Relaxed crystal structures

Tc3FeGa4 (P4/mmm), relaxed in r2SCAN:
{"group": "P4/mmm", "cell": {"a": 3.117, "c": 11.458}, "sites": [["Tc", "1a", 0, 0, 0], ["Tc", "2g", 0, 0, 0.2605], ["Fe", "1b", 0, 0, 0.5], ["Ga", "2h", 0.5, 0.5, 0.1301], ["Ga", "2h", 0.5, 0.5, 0.381]]}

Tc3FeAl4 (Pmma), relaxed in r2SCAN:
{"group": "Pmma", "cell": {"a": 6.256, "b": 3.129, "c": 11.375}, "sites": [["Tc", "2e", 0.25, 0, 0.0246], ["Tc", "2e", 0.25, 0, 0.2359], ["Tc", "2e", 0.25, 0, 0.7301], ["Fe", "2e", 0.25, 0, 0.5076], ["Al", "4j", 0.0162, 0.5, 0.3749], ["Al", "4j", 0.0374, 0.5, 0.8734]]}

TcAl (Cmmm), no spin, relaxed in r2SCAN:
{"group": "Cmmm", "cell": {"a": 5.846, "b": 6.284, "c": 3.086}, "sites": [["Tc", "4g", 0.2094, 0, 0], ["Al", "4j", 0, 0.2847, 0.5]]}

Mn3RuAl4 (Pmma), relaxed in r2SCAN:
{"group": "Pmma", "cell": {"a": 4.272, "b": 11.817, "c": 4.354}, "sites": [["Mn", "2e", 0.25, 0, 0.2112], ["Mn", "4k", 0.25, 0.2489, 0.2221], ["Ru", "2f", 0.25, 0.5, 0.2496], ["Al", "4k", 0.25, 0.1243, 0.7134], ["Al", "4k", 0.25, 0.3833, 0.7462]]}

Mn3FeGa4 (P4/mmm), relaxed in r2SCAN:
{"group": "P4/mmm", "cell": {"a": 2.734, "c": 14.757}, "sites": [["Mn", "1a", 0, 0, 0], ["Mn", "2g", 0, 0, 0.2509], ["Fe", "1b", 0, 0, 0.5], ["Ga", "2h", 0.5, 0.5, 0.125], ["Ga", "2h", 0.5, 0.5, 0.3766]]}
